Relaxed structures: In0.6875Ga0.3125As/In0.1875Al0.8125As0.875Sb0.125 on In0.75Al0.25As(001)

Each layer is strained to the substrate's lattice, and an alloy is one quasirandom cell.

Bulk In0.1875Al0.8125As0.875Sb0.125, strained in its (001) plane (13 Al, 14 As, 3 In and 2 Sb atoms), relaxed in r2SCAN+rVV10:
32
Lattice="8.4584 0 0 0 8.4584 0 0 0 11.2308" pbc="T T T"
Al 8.425 4.275 0.706
In 8.438 8.422 0.737
Al 4.253 4.365 0.78
Al 4.242 8.324 0.811
As 2.095 4.349 2.049
As 2.193 8.338 2.14
As 6.355 4.261 2.158
As 6.26 8.434 2.248
In 2.131 2.12 3.501
Al 6.326 2.132 3.546
Al 2.113 6.339 3.533
Al 6.343 6.33 3.557
As 4.225 6.346 4.89
As 0.004 6.36 4.862
As 4.307 2.108 4.994
As 8.381 2.099 4.963
Al 0.065 4.271 6.205
Al 4.159 4.256 6.235
Al 4.251 8.426 6.311
Al 8.444 8.413 6.284
As 2.107 4.343 7.591
As 2.103 8.35 7.608
Sb 6.348 4.249 7.696
As 6.367 8.424 7.702
In 2.048 2.126 9.028
Al 6.431 2.018 9.106
Al 2.121 6.34 9.086
Al 6.339 6.426 9.178
As 0.008 6.266 10.448
As 4.225 6.363 10.523
Sb 4.299 2.098 10.642
As 8.385 2.198 10.571

A superlattice of the two layers (19 Al, 46 As, 6 Ga, 23 In and 2 Sb atoms), relaxed in r2SCAN:
96
Lattice="8.4584 0 0 0 8.4584 0 0 0 34.6155" pbc="T T T"
In 8.446 -0.001 0.714
In 4.245 4.242 0.697
In 8.44 4.23 0.668
Ga 4.246 8.446 0.669
As 2.237 0.011 2.131
As 6.223 -0.001 2.156
As 2.107 4.219 2.189
As 6.349 4.227 2.22
In 2.158 2.113 3.734
In 6.299 2.11 3.743
In 2.158 6.347 3.707
In 6.305 6.348 3.715
As 0.001 2.104 5.232
As 8.453 6.357 5.19
As 4.241 6.245 5.313
As 4.226 2.221 5.359
Ga 4.244 4.257 6.779
In 8.437 4.252 6.757
In 4.247 8.442 6.758
In 8.434 8.439 6.753
As 2.215 4.329 8.19
As 2.11 8.361 8.243
As 6.341 0.001 8.324
As 6.238 4.232 8.271
In 2.144 2.119 9.634
Ga 6.304 2.111 9.646
Ga 2.149 6.347 9.631
Ga 6.312 6.348 9.64
As 0.003 6.324 10.926
As 8.359 2.135 11.001
As 4.23 6.44 11.032
As 4.32 2.013 11.11
In 4.244 4.246 12.496
In 8.442 4.249 12.53
Ga 4.252 8.438 12.525
In 8.446 8.44 12.497
As 2.213 -0.001 13.952
As 2.133 4.226 14.025
As 6.324 4.233 14.048
As 6.255 8.447 13.98
In 6.307 6.349 15.549
In 2.162 6.352 15.549
In 2.163 2.103 15.553
In 6.301 2.105 15.558
As 8.451 6.254 17.037
As 0.003 2.202 17.053
As 4.231 2.106 17.188
As 4.249 6.346 17.167
Al 4.245 4.236 18.49
Al 8.445 4.239 18.454
Al 4.256 8.444 18.49
In 8.427 8.449 18.473
As 2.111 4.319 19.78
As 2.211 8.362 19.83
As 6.349 4.215 19.863
As 6.245 0.013 19.957
In 2.129 2.108 21.237
Al 2.137 6.346 21.212
Al 6.326 6.326 21.221
Al 6.33 2.13 21.283
As 0.003 6.363 22.52
As 4.231 6.348 22.587
As 4.308 2.104 22.719
As 8.381 2.094 22.687
Al 0.064 4.283 23.888
Al 4.16 4.26 23.933
Al 4.254 8.42 24.017
Al 8.441 8.4 23.974
As 2.102 4.348 25.273
As 2.098 8.345 25.298
Sb 6.352 4.254 25.385
As 6.372 8.42 25.399
In 2.044 2.129 26.708
Al 6.436 2.02 26.793
Al 2.116 6.337 26.768
Al 6.342 6.425 26.868
As 0.011 6.26 28.134
As 4.219 6.362 28.191
Sb 4.297 2.099 28.32
As 8.386 2.205 28.261
Al 8.421 4.281 29.633
In 8.448 8.419 29.641
Al 4.249 4.374 29.678
Al 4.229 8.316 29.708
As 2.107 4.36 30.96
As 6.333 4.275 31.07
As 2.193 8.336 31.056
As 6.255 8.42 31.121
In 2.153 2.132 32.401
Al 6.305 2.112 32.401
Al 2.121 6.338 32.458
Al 6.332 6.35 32.473
As 0.001 6.354 33.747
As 8.356 2.105 33.758
As 4.225 6.42 33.819
As 4.33 2.037 33.878
